Relaxed point defects in HgW7N28Si14 (P-6)

Each is one defect in a periodic cell, named by the atoms that it adds and removes. Nearby atoms may have rearranged, and its site needn't be the most stable one. Unless it was free, the lattice is the bulk crystal's, which may come from another functional.

One interstitial N atom (Hg3N85Si42W21, charge +1), loosely relaxed in r2SCAN+rVV10:
151
Lattice="0 0 13.0496 11.4785 6.6271 0 0 13.2543 0" pbc="T T T"
N 0.544 1.576 1.244
N 2.731 3.471 1.24
N 4.922 5.36 1.227
N 2.182 6.308 1.245
N 9.828 6.303 1.229
N 7.099 7.249 1.234
N 4.365 8.202 1.249
N 1.632 9.148 1.249
N 9.287 9.149 1.245
N 6.552 10.1 1.25
N 11.474 11.041 1.244
N 1.087 11.99 1.247
N 8.74 11.99 1.246
N 6.009 12.943 1.247
N 3.276 13.886 1.245
N 10.925 13.882 1.245
N 8.192 14.843 1.235
N 5.47 15.78 1.225
N 10.364 16.723 1.239
N 7.651 17.667 1.204
N 3.82 11.044 1.25
Si 7.639 4.425 2.928
Si 0.542 1.576 2.978
Si 2.726 3.468 2.974
Si 4.91 5.366 2.955
Si 2.178 6.31 2.98
Si 9.833 6.311 2.96
Si 7.095 7.259 2.965
Si 4.363 8.204 2.983
Si 1.633 9.149 2.986
Si 9.285 9.149 2.979
Si 6.551 10.095 2.985
Si 3.819 11.042 2.987
Si 11.472 11.042 2.98
Si 1.091 11.991 2.981
Si 8.738 11.987 2.982
Si 6.004 12.933 2.983
Si 3.274 13.883 2.981
Si 10.925 13.881 2.98
Si 8.186 14.821 2.964
Si 5.457 15.772 2.954
Si 10.385 16.725 2.971
N 6.011 4.099 3.444
N 8.188 5.988 3.449
N 3.826 2.209 3.468
N 1.089 3.153 3.472
N 3.278 5.046 3.469
N 0.539 5.993 3.474
N 5.459 6.936 3.47
N 2.724 7.886 3.478
N 10.378 7.883 3.468
N 7.645 8.829 3.472
N 4.912 9.779 3.479
N 2.178 10.727 3.478
N 9.832 10.726 3.474
N 7.099 11.674 3.477
N 4.366 12.622 3.477
N 1.634 13.568 3.475
N 9.281 13.571 3.472
N 6.552 14.518 3.474
N 11.466 15.462 3.475
N 8.724 16.416 3.49
N 10.922 18.302 3.467
Hg 7.799 16.726 6.318
Hg 5.28 5.015 6.518
Hg 9.63 5.962 6.487
N 8.5 17.119 8.34
N 3.817 2.203 9.548
N 5.953 4.102 9.543
N 3.267 5.049 9.548
N 0.029 8.815 9.547
N 9.295 13.533 9.549
N 6.549 14.509 9.544
N 1.092 3.152 9.552
N 0.544 5.986 9.553
N 8.198 6.087 9.583
N 5.462 6.946 9.557
N 2.74 7.881 9.555
N 10.39 7.89 9.551
N 7.644 8.858 9.557
N 4.913 9.784 9.56
N 2.184 10.726 9.56
N 9.84 10.716 9.552
N 7.099 11.677 9.556
N 4.363 12.619 9.554
N 1.635 13.566 9.555
N 8.814 16.298 9.583
N 10.932 18.299 9.57
Si 7.635 4.455 9.856
Si 0.547 1.578 10.049
Si 2.727 3.468 10.045
Si 2.18 6.309 10.049
Si 9.289 9.146 10.047
Si 11.477 11.036 10.047
Si 8.744 11.962 10.05
Si 5.997 12.928 10.047
Si 3.273 13.883 10.048
Si 10.935 13.869 10.048
Si 5.451 15.779 10.047
Si 4.899 5.372 10.056
Si 9.835 6.324 10.059
Si 7.094 7.294 10.068
Si 4.371 8.206 10.053
Si 1.66 9.142 10.051
Si 6.55 10.106 10.054
Si 3.821 11.043 10.053
Si 1.099 11.993 10.056
Si 8.176 14.735 10.077
Si 10.47 16.71 10.075
N 7.655 17.67 11.694
N 0.544 1.575 11.785
N 2.727 3.471 11.78
N 4.905 5.368 11.782
N 2.182 6.311 11.785
N 9.843 6.317 11.787
N 7.091 7.276 11.793
N 4.367 8.207 11.789
N 1.638 9.148 11.788
N 9.287 9.149 11.783
N 6.55 10.101 11.79
N 3.821 11.044 11.789
N 11.473 11.04 11.784
N 1.092 11.989 11.791
N 8.74 11.984 11.785
N 6.008 12.937 11.782
N 3.273 13.882 11.784
N 10.927 13.881 11.783
N 8.203 14.824 11.78
N 5.458 15.772 11.774
N 10.383 16.711 11.785
W 2.184 1.892 13.038
W 4.368 3.783 13.03
W 1.633 4.733 13.037
W 6.556 5.675 13.008
W 3.821 6.627 13.039
W 11.475 6.627 13.04
W 1.087 7.568 13.041
W 8.74 7.578 13.037
W 6.006 8.523 13.045
W 3.273 9.468 13.045
W 10.927 9.462 13.039
W 0.547 10.411 13.045
W 8.192 10.409 13.042
W 5.459 11.363 13.044
W 2.73 12.305 13.043
W 10.383 12.302 13.039
W 7.647 13.247 13.041
W 4.912 14.199 13.035
W 9.835 15.142 13.04
W 7.104 16.103 13.003
W 9.28 17.981 13.007

One interstitial N atom (Hg3N85Si42W21, charge -1), loosely relaxed in r2SCAN+rVV10:
151
Lattice="0 0 13.0496 11.4785 6.6271 0 0 13.2543 0" pbc="T T T"
W 4.406 3.766 0.006
W 1.661 4.731 0.001
W 6.574 5.68 0.008
W 3.839 6.625 0.009
W 1.105 7.576 0.006
W 8.759 7.574 0.006
W 6.026 8.524 0.008
W 3.295 9.47 0.006
W 10.948 9.471 0.004
W 0.559 10.413 0.006
W 8.214 10.416 0.005
W 5.478 11.365 0.004
W 2.751 12.313 -0.001
W 10.399 12.307 0.004
W 0.017 13.255 0.004
W 9.849 15.149 0.003
W 7.091 16.09 0
W 9.303 17.987 0.004
N 0.562 1.58 1.258
N 2.747 3.465 1.259
N 0.017 4.419 1.261
N 4.937 5.364 1.266
N 2.196 6.313 1.261
N 9.853 6.312 1.26
N 7.123 7.262 1.263
N 4.385 8.209 1.264
N 1.653 9.154 1.263
N 9.307 9.155 1.261
N 6.574 10.104 1.265
N 3.839 11.05 1.262
N 1.11 11.993 1.259
N 8.758 11.995 1.262
N 6.034 12.953 1.265
N 3.297 13.89 1.255
N 10.942 13.885 1.263
N 8.197 14.828 1.267
N 5.489 15.768 1.286
N 10.396 16.725 1.263
N 7.665 17.672 1.262
Si 0.558 1.58 2.987
Si 2.737 3.475 2.985
Si 0.013 4.418 2.991
Si 4.929 5.374 2.997
Si 2.199 6.313 2.991
Si 9.85 6.313 2.989
Si 7.12 7.26 2.992
Si 4.385 8.207 2.994
Si 1.653 9.151 2.993
Si 9.306 9.153 2.99
Si 6.571 10.092 2.994
Si 3.834 11.042 2.991
Si 1.106 11.993 2.988
Si 8.76 11.99 2.989
Si 6.014 12.907 2.974
Si 3.288 13.887 2.977
Si 10.95 13.884 2.993
Si 8.241 14.838 2.977
Si 5.452 15.809 2.975
Si 10.402 16.728 2.991
Si 7.666 17.678 2.984
N 1.102 3.155 3.493
N 6.027 4.103 3.499
N 3.288 5.048 3.48
N 0.559 5.995 3.493
N 8.213 5.996 3.493
N 5.482 6.951 3.482
N 2.745 7.89 3.49
N 10.398 7.891 3.484
N 0.012 8.836 3.494
N 7.668 8.837 3.494
N 4.931 9.787 3.494
N 2.197 10.731 3.493
N 9.851 10.731 3.492
N 7.119 11.675 3.499
N 4.383 12.625 3.495
N 1.653 13.571 3.483
N 9.305 13.57 3.499
N 3.834 15.464 3.497
N 8.757 16.41 3.497
N 10.945 18.304 3.485
N 6.566 14.515 3.551
Hg 6.171 14.924 5.769
Hg 4.789 5.469 6.55
Hg 0.032 13.238 6.547
N 5.631 16.082 7.252
Si 5.515 15.789 8.888
N 6.025 4.118 9.543
N 6.589 14.493 9.485
N 3.84 15.459 9.471
N 1.119 3.155 9.576
N 3.298 5.048 9.58
N 0.563 5.998 9.573
N 8.213 5.993 9.581
N 5.479 6.94 9.598
N 2.747 7.89 9.577
N 10.402 7.89 9.578
N 0.013 8.838 9.573
N 7.667 8.837 9.574
N 4.934 9.783 9.574
N 2.203 10.731 9.572
N 9.858 10.731 9.571
N 7.119 11.678 9.577
N 4.393 12.625 9.561
N 1.665 13.572 9.583
N 9.306 13.574 9.576
N 8.755 16.411 9.568
N 10.948 18.303 9.581
Si 2.794 3.45 10.05
Si 3.33 13.919 10.049
Si 0.572 1.58 10.063
Si 0.026 4.414 10.063
Si 4.944 5.333 10.074
Si 2.208 6.305 10.065
Si 9.847 6.309 10.069
Si 7.119 7.253 10.067
Si 4.39 8.201 10.069
Si 1.654 9.152 10.066
Si 9.308 9.153 10.065
Si 6.574 10.104 10.066
Si 3.845 11.054 10.061
Si 1.114 11.999 10.068
Si 8.759 11.997 10.061
Si 6.027 12.974 10.058
Si 10.942 13.886 10.066
Si 8.178 14.84 10.054
Si 10.389 16.725 10.065
Si 7.634 17.654 10.062
N 0.56 1.579 11.8
N 2.763 3.461 11.79
N 0.016 4.42 11.799
N 4.937 5.359 11.808
N 2.2 6.314 11.802
N 9.854 6.313 11.803
N 7.121 7.263 11.806
N 4.385 8.208 11.806
N 1.654 9.154 11.802
N 9.307 9.154 11.801
N 6.573 10.101 11.802
N 3.842 11.048 11.798
N 1.108 11.991 11.802
N 8.761 11.992 11.799
N 6.029 12.949 11.792
N 3.306 13.899 11.787
N 10.946 13.887 11.802
N 8.2 14.833 11.791
N 10.397 16.725 11.801
N 7.658 17.67 11.798
N 5.482 15.78 11.873
W 2.205 1.893 13.048
W 7.665 13.258 13.048
W 4.946 14.229 13.048

One interstitial N atom (Hg3N85Si42W21, charge -3), loosely relaxed in r2SCAN+rVV10:
151
Lattice="0 0 13.0496 11.4785 6.6271 0 0 13.2543 0" pbc="T T T"
W 0.011 0.008 0.01
W 2.213 1.876 0.011
W 4.375 3.791 0.001
W 1.646 4.735 0
W 6.564 5.687 0.002
W 3.832 6.635 0.003
W 1.099 7.582 0.003
W 8.752 7.582 0.003
W 6.018 8.528 0.004
W 3.286 9.48 0.002
W 10.945 9.475 0
W 0.557 10.424 0.008
W 8.208 10.422 0.005
W 5.473 11.372 0.011
W 2.75 12.347 0.02
W 10.393 12.314 0.001
W 7.656 13.264 0.006
W 4.895 14.201 0.017
W 9.846 15.156 0.002
W 9.297 17.994 0.004
N 0.549 1.588 1.264
N 2.74 3.481 1.262
N 0.007 4.427 1.259
N 7.656 4.425 1.261
N 4.926 5.374 1.259
N 2.192 6.318 1.258
N 9.838 6.322 1.26
N 7.112 7.265 1.26
N 4.379 8.213 1.26
N 1.647 9.155 1.259
N 9.301 9.159 1.261
N 6.569 10.099 1.261
N 3.839 11.049 1.263
N 1.097 12 1.279
N 8.758 11.999 1.26
N 6.022 12.944 1.276
N 3.287 13.898 1.313
N 10.94 13.891 1.258
N 8.21 14.843 1.257
N 5.47 15.796 1.259
N 10.389 16.73 1.259
Si 0.555 1.584 2.991
Si 2.742 3.474 2.99
Si 0.009 4.424 2.987
Si 7.658 4.425 2.991
Si 4.925 5.372 2.987
Si 2.193 6.319 2.985
Si 9.844 6.318 2.99
Si 7.113 7.265 2.989
Si 4.38 8.216 2.988
Si 1.645 9.162 2.987
Si 9.301 9.157 2.99
Si 6.568 10.105 2.99
Si 3.834 11.053 2.988
Si 1.097 12 3.033
Si 8.752 11.998 2.99
Si 6.02 12.945 3.026
Si 3.286 13.896 3.037
Si 10.938 13.894 2.987
Si 8.202 14.84 2.987
Si 5.47 15.789 2.987
Si 10.389 16.735 2.99
N 3.839 2.229 3.501
N 1.099 3.167 3.488
N 6.019 4.117 3.491
N 3.285 5.059 3.484
N 0.553 6.004 3.488
N 8.201 6.004 3.49
N 5.473 6.951 3.484
N 2.739 7.896 3.482
N 10.389 7.897 3.489
N 0.005 8.842 3.484
N 7.661 8.84 3.49
N 4.93 9.786 3.49
N 2.202 10.724 3.474
N 9.849 10.736 3.488
N 7.124 11.671 3.477
N 4.375 12.622 3.494
N 1.64 13.588 3.492
N 9.3 13.577 3.483
N 6.569 14.538 3.467
N 8.75 16.417 3.487
N 10.919 18.307 3.472
Hg 3.856 6.585 6.546
Hg 1.437 12.299 6.453
Hg 5.606 13.222 6.461
N 3.276 13.793 7.085
Si 3.281 13.879 8.701
N 3.838 2.234 9.468
N 4.386 12.628 9.519
N 1.636 13.58 9.504
N 1.099 3.162 9.568
N 6.018 4.108 9.579
N 3.281 5.054 9.584
N 0.553 6.003 9.57
N 8.206 6.004 9.572
N 5.47 6.952 9.576
N 2.737 7.899 9.579
N 10.395 7.901 9.582
N 0.008 8.845 9.575
N 7.658 8.846 9.571
N 4.92 9.797 9.585
N 2.197 10.743 9.585
N 9.845 10.74 9.572
N 7.11 11.689 9.594
N 9.299 13.58 9.575
N 6.562 14.527 9.584
N 8.753 16.417 9.575
N 10.943 18.312 9.596
Si 2.759 3.422 10.045
Si 5.42 15.758 10.048
Si 0.601 1.56 10.053
Si 0.014 4.415 10.061
Si 7.652 4.422 10.064
Si 4.922 5.363 10.063
Si 2.196 6.313 10.068
Si 9.857 6.321 10.063
Si 7.113 7.267 10.064
Si 4.378 8.226 10.068
Si 1.651 9.178 10.065
Si 9.306 9.157 10.065
Si 6.559 10.117 10.064
Si 3.832 11.114 10.061
Si 1.135 12.045 10.053
Si 8.742 12.002 10.066
Si 5.966 12.958 10.056
Si 10.938 13.895 10.064
Si 8.19 14.839 10.063
Si 10.396 16.743 10.066
N 0.563 1.577 11.796
N 2.745 3.464 11.79
N 0.007 4.426 11.795
N 7.659 4.427 11.798
N 4.925 5.375 11.799
N 2.192 6.32 11.8
N 9.844 6.32 11.802
N 7.112 7.266 11.798
N 4.379 8.212 11.8
N 1.646 9.161 11.801
N 9.298 9.16 11.799
N 6.567 10.104 11.802
N 3.836 11.067 11.803
N 1.108 12.012 11.802
N 8.754 12 11.8
N 6.008 12.948 11.803
N 10.94 13.892 11.797
N 8.206 14.84 11.799
N 5.455 15.781 11.793
N 10.392 16.733 11.801
N 3.286 13.893 11.894
W 7.108 16.099 13.048

One interstitial N atom (Hg3N85Si42W21, charge -2, atomic moments summing to 0.6 μB), loosely relaxed in r2SCAN+rVV10:
151
Lattice="0 0 13.0496 11.4785 6.6271 0 0 13.2543 0" pbc="T T T"
W 0.014 0.017 0.001
W 2.206 1.912 -0.001
W 4.407 3.779 0.01
W 1.66 4.748 -0.001
W 6.571 5.694 0.001
W 3.84 6.64 0.001
W 1.106 7.591 -0.001
W 8.76 7.591 0.001
W 6.027 8.537 0.001
W 3.294 9.486 -0.001
W 10.947 9.485 0.002
W 0.56 10.432 -0.001
W 8.212 10.433 0.001
W 5.479 11.384 0.001
W 10.401 12.324 0
W 7.665 13.275 0.003
W 4.943 14.249 0.01
W 9.848 15.167 -0.001
W 7.09 16.107 0.009
N 0.56 1.596 1.257
N 2.744 3.484 1.259
N 0.016 4.435 1.257
N 7.667 4.439 1.26
N 4.936 5.384 1.261
N 2.198 6.331 1.255
N 9.851 6.328 1.256
N 7.122 7.277 1.258
N 4.385 8.224 1.256
N 1.653 9.17 1.256
N 9.306 9.17 1.257
N 6.572 10.115 1.257
N 3.839 11.061 1.256
N 1.109 12.01 1.255
N 8.763 12.009 1.258
N 6.03 12.957 1.263
N 3.29 13.906 1.258
N 10.946 13.903 1.256
N 8.215 14.848 1.259
N 5.48 15.797 1.303
N 10.4 16.742 1.255
Si 0.561 1.596 2.985
Si 2.748 3.485 2.986
Si 0.015 4.434 2.987
Si 7.666 4.435 2.986
Si 4.934 5.384 2.994
Si 2.201 6.328 2.984
Si 9.85 6.328 2.985
Si 7.119 7.276 2.989
Si 4.387 8.223 2.987
Si 1.653 9.169 2.986
Si 9.305 9.17 2.987
Si 6.573 10.116 2.988
Si 3.841 11.065 2.986
Si 1.107 12.01 2.984
Si 8.759 12.01 2.989
Si 6.029 12.956 2.997
Si 3.295 13.906 2.985
Si 10.945 13.901 2.986
Si 8.212 14.849 2.986
Si 5.48 15.797 3.023
Si 10.397 16.741 2.984
N 3.833 2.225 3.502
N 1.104 3.171 3.489
N 6.031 4.126 3.492
N 3.288 5.066 3.475
N 0.56 6.013 3.486
N 8.214 6.015 3.489
N 5.481 6.967 3.481
N 2.745 7.908 3.483
N 10.398 7.907 3.481
N 0.014 8.853 3.485
N 7.667 8.854 3.487
N 4.932 9.801 3.484
N 2.199 10.747 3.485
N 9.854 10.746 3.487
N 7.124 11.687 3.478
N 4.383 12.64 3.478
N 1.652 13.586 3.481
N 9.309 13.586 3.488
N 6.58 14.533 3.491
N 8.762 16.427 3.486
N 10.945 18.319 3.479
Hg 5.004 4.666 6.473
Hg 0.044 13.256 6.542
Hg 6.028 13.552 6.495
N 5.59 15.792 7.148
Si 5.501 15.797 8.816
N 3.832 2.226 9.484
N 6.029 4.134 9.503
N 6.581 14.523 9.508
N 1.114 3.174 9.575
N 3.295 5.063 9.572
N 0.561 6.014 9.568
N 8.211 6.008 9.576
N 5.477 6.955 9.583
N 2.746 7.906 9.57
N 10.4 7.907 9.575
N 0.012 8.855 9.568
N 7.665 8.854 9.569
N 4.932 9.8 9.571
N 2.201 10.749 9.568
N 9.854 10.748 9.568
N 7.116 11.697 9.586
N 4.388 12.645 9.572
N 1.663 13.589 9.583
N 9.303 13.593 9.577
N 8.756 16.427 9.566
N 10.947 18.32 9.576
Si 0.57 1.598 10.063
Si 2.792 3.465 10.053
Si 0.022 4.431 10.062
Si 7.628 4.411 10.055
Si 4.946 5.341 10.058
Si 2.207 6.32 10.06
Si 9.844 6.325 10.066
Si 7.116 7.268 10.06
Si 4.39 8.216 10.063
Si 1.654 9.17 10.061
Si 9.305 9.171 10.062
Si 6.572 10.123 10.063
Si 3.845 11.074 10.06
Si 1.113 12.017 10.066
Si 8.755 12.017 10.061
Si 6.024 12.998 10.059
Si 3.329 13.943 10.054
Si 10.938 13.902 10.063
Si 8.169 14.859 10.056
Si 10.387 16.741 10.061
N 0.559 1.596 11.799
N 2.76 3.48 11.791
N 0.015 4.436 11.797
N 7.654 4.43 11.792
N 4.938 5.37 11.796
N 2.2 6.329 11.795
N 9.853 6.329 11.798
N 7.121 7.277 11.798
N 4.386 8.223 11.797
N 1.654 9.17 11.795
N 9.306 9.171 11.797
N 6.572 10.115 11.798
N 3.842 11.064 11.795
N 1.108 12.009 11.798
N 8.762 12.009 11.798
N 6.028 12.97 11.797
N 3.304 13.917 11.792
N 10.947 13.903 11.796
N 8.2 14.851 11.793
N 10.399 16.742 11.795
N 5.482 15.797 11.884
W 2.753 12.329 13.047
W 9.302 18 13.047

Hg in place of one W atom (Hg4N84Si42W20, charge +2), loosely relaxed in r2SCAN+rVV10:
150
Lattice="0 0 13.0496 11.4785 6.6271 0 0 13.2543 0" pbc="T T T"
W 2.192 1.97 0.006
W 4.378 3.792 0
W 1.65 4.768 0.001
W 6.525 5.672 0.001
W 3.828 6.628 0.001
W 8.678 7.542 0.005
W 1.096 7.566 0
W 6.006 8.521 0
W 3.304 9.443 0.001
W 10.975 9.539 0.005
W 0.61 10.373 0.005
W 8.213 10.408 0.001
W 5.491 11.356 0
W 2.773 12.236 0.005
W 10.381 12.332 0
W 7.653 13.255 0.001
W 4.907 14.193 0.001
W 9.838 15.164 0.001
W 7.088 16.078 0
W 9.21 17.989 0.006
N 9.318 9.13 1.235
N 3.247 13.877 1.236
N 10.394 16.76 1.236
N 0.613 1.775 1.279
N 2.749 3.503 1.258
N 7.612 4.4 1.259
N 0.005 4.463 1.258
N 4.909 5.362 1.261
N 2.191 6.322 1.26
N 9.636 6.27 1.28
N 7.072 7.254 1.258
N 4.381 8.198 1.26
N 1.66 9.124 1.257
N 6.577 10.096 1.253
N 3.864 11.021 1.257
N 1.23 11.839 1.28
N 8.746 11.992 1.253
N 6.012 12.942 1.253
N 10.927 13.903 1.254
N 8.201 14.833 1.253
N 5.455 15.766 1.254
Si 0.554 1.601 2.994
Si 2.73 3.478 3.011
Si 0.004 4.431 3.011
Si 7.64 4.414 3.012
Si 4.916 5.363 3.002
Si 2.187 6.316 3.002
Si 9.816 6.306 2.995
Si 7.101 7.252 3.01
Si 4.377 8.203 3.001
Si 9.3 9.147 2.984
Si 1.648 9.151 3.01
Si 6.568 10.095 2.994
Si 3.836 11.036 3.011
Si 1.111 11.975 2.995
Si 8.747 11.993 2.994
Si 6.013 12.938 2.994
Si 3.272 13.882 2.985
Si 10.931 13.894 2.995
Si 8.199 14.833 2.994
Si 5.459 15.774 2.996
Si 10.387 16.735 2.985
N 10.392 7.881 3.45
N 3.817 2.203 3.472
N 1.097 3.178 3.521
N 6.002 4.095 3.487
N 3.278 5.052 3.484
N 0.546 6.01 3.486
N 8.179 5.988 3.521
N 5.464 6.939 3.483
N 2.737 7.89 3.483
N 0 8.848 3.471
N 7.663 8.831 3.471
N 4.932 9.777 3.485
N 2.205 10.716 3.52
N 9.839 10.726 3.47
N 7.107 11.675 3.473
N 4.37 12.625 3.471
N 1.63 13.569 3.451
N 9.294 13.571 3.474
N 6.558 14.517 3.474
N 8.749 16.412 3.472
N 10.936 18.313 3.451
Hg 3.824 6.628 6.524
Hg 11.477 6.626 6.506
Hg 7.654 13.252 6.524
N 1.101 3.191 9.513
N 8.166 5.986 9.513
N 2.214 10.707 9.513
N 3.816 2.203 9.579
N 5.999 4.094 9.564
N 3.279 5.055 9.566
N 0.546 6.014 9.564
N 5.463 6.94 9.567
N 2.739 7.889 9.567
N 10.39 7.884 9.588
N 0 8.85 9.58
N 7.664 8.831 9.58
N 4.935 9.776 9.565
N 9.84 10.727 9.58
N 7.108 11.675 9.578
N 4.37 12.625 9.58
N 1.633 13.57 9.587
N 9.294 13.573 9.577
N 6.557 14.517 9.576
N 8.749 16.413 9.58
N 10.935 18.311 9.588
Si 0.558 1.614 10.005
Si 2.735 3.483 10.041
Si 0.004 4.438 10.041
Si 7.635 4.411 10.04
Si 9.803 6.304 10.005
Si 7.096 7.254 10.042
Si 1.649 9.146 10.042
Si 3.842 11.035 10.041
Si 1.119 11.965 10.004
Si 4.916 5.364 10.05
Si 2.188 6.317 10.05
Si 4.377 8.203 10.051
Si 9.297 9.151 10.071
Si 6.569 10.096 10.058
Si 8.747 11.995 10.058
Si 6.015 12.939 10.057
Si 3.277 13.883 10.07
Si 10.931 13.896 10.057
Si 8.198 14.832 10.057
Si 5.459 15.773 10.056
Si 10.385 16.731 10.07
N 0.628 1.818 11.731
N 9.591 6.263 11.731
N 1.261 11.803 11.73
N 2.75 3.505 11.792
N 7.61 4.399 11.791
N 0.006 4.466 11.792
N 4.91 5.363 11.791
N 2.191 6.322 11.791
N 7.07 7.255 11.793
N 4.38 8.199 11.791
N 1.661 9.122 11.793
N 9.319 9.128 11.818
N 6.578 10.096 11.798
N 3.866 11.02 11.793
N 8.747 11.992 11.798
N 6.012 12.942 11.797
N 3.245 13.876 11.817
N 10.927 13.904 11.797
N 8.201 14.833 11.797
N 5.454 15.766 11.796
N 10.395 16.762 11.817
Hg 0.001 -0.001 12.803

Hg in place of one W atom (Hg4N84Si42W20, charge -4), loosely relaxed in r2SCAN+rVV10:
150
Lattice="0 0 13.0496 11.4785 6.6271 0 0 13.2543 0" pbc="T T T"
N 4.925 5.355 1.25
N 2.205 6.311 1.249
N 7.097 7.256 1.25
N 9.282 9.134 1.25
N 8.189 14.847 1.249
N 0.57 1.55 1.269
N 2.763 3.441 1.269
N 0.132 4.264 1.319
N 7.655 4.426 1.251
N 9.843 6.315 1.252
N 4.364 8.207 1.252
N 1.651 9.186 1.269
N 6.519 10.083 1.267
N 3.815 11.046 1.263
N 1.099 12 1.262
N 8.547 11.95 1.315
N 5.975 12.931 1.27
N 3.285 13.874 1.262
N 11 14.076 1.316
N 5.467 15.771 1.253
N 10.393 16.765 1.27
Si 0.558 1.585 2.997
Si 2.73 3.455 2.997
Si 0.012 4.402 2.973
Si 4.916 5.357 2.972
Si 2.174 6.305 2.968
Si 9.842 6.32 2.975
Si 7.103 7.262 2.973
Si 4.36 8.203 2.975
Si 1.625 9.157 2.997
Si 9.292 9.162 2.969
Si 6.548 10.103 2.995
Si 3.819 11.042 2.993
Si 1.095 11.996 2.989
Si 8.728 11.985 2.968
Si 6.012 12.922 2.997
Si 3.285 13.878 2.99
Si 10.939 13.902 2.971
Si 8.207 14.824 2.967
Si 5.471 15.769 2.977
Si 10.396 16.727 2.997
Si 7.657 17.67 2.975
N 6.016 4.099 3.484
N 3.282 5.043 3.481
N 0.551 5.995 3.498
N 8.199 5.999 3.483
N 5.461 6.939 3.476
N 2.726 7.887 3.482
N 10.386 7.893 3.481
N 7.647 8.833 3.487
N 4.902 9.773 3.501
N 2.184 10.737 3.508
N 9.836 10.724 3.498
N 4.365 12.615 3.51
N 1.649 13.565 3.501
N 9.29 13.571 3.489
N 6.561 14.511 3.481
N 3.84 15.45 3.502
N 8.746 16.412 3.487
N 10.933 18.319 3.496
N 1.117 3.13 3.572
N 0.006 8.868 3.57
N 7.072 11.663 3.563
Hg 3.806 6.618 6.52
Hg 11.468 6.682 6.52
Hg 7.691 13.324 6.518
N 1.118 3.13 9.465
N 0.551 5.996 9.542
N 0.007 8.87 9.467
N 4.902 9.774 9.54
N 2.184 10.738 9.534
N 9.836 10.725 9.541
N 7.071 11.663 9.472
N 4.365 12.616 9.533
N 1.649 13.566 9.541
N 3.84 15.451 9.539
N 10.933 18.32 9.547
N 6.016 4.1 9.557
N 3.282 5.044 9.561
N 8.199 6 9.557
N 5.462 6.94 9.565
N 2.726 7.888 9.559
N 10.386 7.894 9.56
N 7.647 8.834 9.554
N 9.291 13.572 9.551
N 6.562 14.512 9.56
N 8.746 16.413 9.554
Si 0.558 1.586 10.045
Si 2.73 3.456 10.044
Si 1.625 9.159 10.044
Si 6.548 10.104 10.046
Si 3.819 11.043 10.049
Si 6.012 12.922 10.043
Si 10.396 16.728 10.044
Si 0.014 4.401 10.063
Si 4.916 5.358 10.069
Si 2.174 6.306 10.074
Si 9.842 6.321 10.066
Si 7.103 7.263 10.068
Si 4.36 8.203 10.067
Si 9.292 9.163 10.072
Si 1.095 11.997 10.053
Si 8.726 11.985 10.067
Si 3.286 13.879 10.051
Si 10.94 13.905 10.065
Si 8.208 14.825 10.074
Si 5.472 15.77 10.064
Si 7.657 17.671 10.066
N 0.137 4.258 11.717
N 8.539 11.949 11.72
N 11.003 14.083 11.719
N 0.57 1.549 11.772
N 2.763 3.44 11.772
N 7.655 4.426 11.79
N 4.925 5.355 11.791
N 2.206 6.312 11.792
N 9.843 6.316 11.789
N 7.097 7.256 11.791
N 4.363 8.207 11.789
N 9.282 9.134 11.791
N 1.652 9.187 11.773
N 6.517 10.084 11.774
N 3.814 11.046 11.778
N 1.1 12.001 11.78
N 5.974 12.931 11.771
N 3.285 13.873 11.78
N 8.189 14.847 11.792
N 5.467 15.771 11.788
N 10.394 16.766 11.772
W 2.201 1.876 13.045
W 4.377 3.77 13.045
W 1.69 4.713 13.045
W 6.558 5.679 13.045
W 3.827 6.623 13.046
W 1.132 7.607 13.044
W 8.742 7.574 13.046
W 5.996 8.522 13.045
W 10.941 9.416 13.045
W 3.268 9.478 13.046
W 0.552 10.435 13.046
W 8.156 10.378 13.044
W 5.442 11.354 13.046
W 2.733 12.306 13.046
Hg 10.384 12.308 13.025
W 0.013 13.257 13.046
W 7.602 13.269 13.044
W 4.917 14.186 13.046
W 9.832 15.2 13.044
W 7.108 16.095 13.045
W 9.302 17.996 13.045
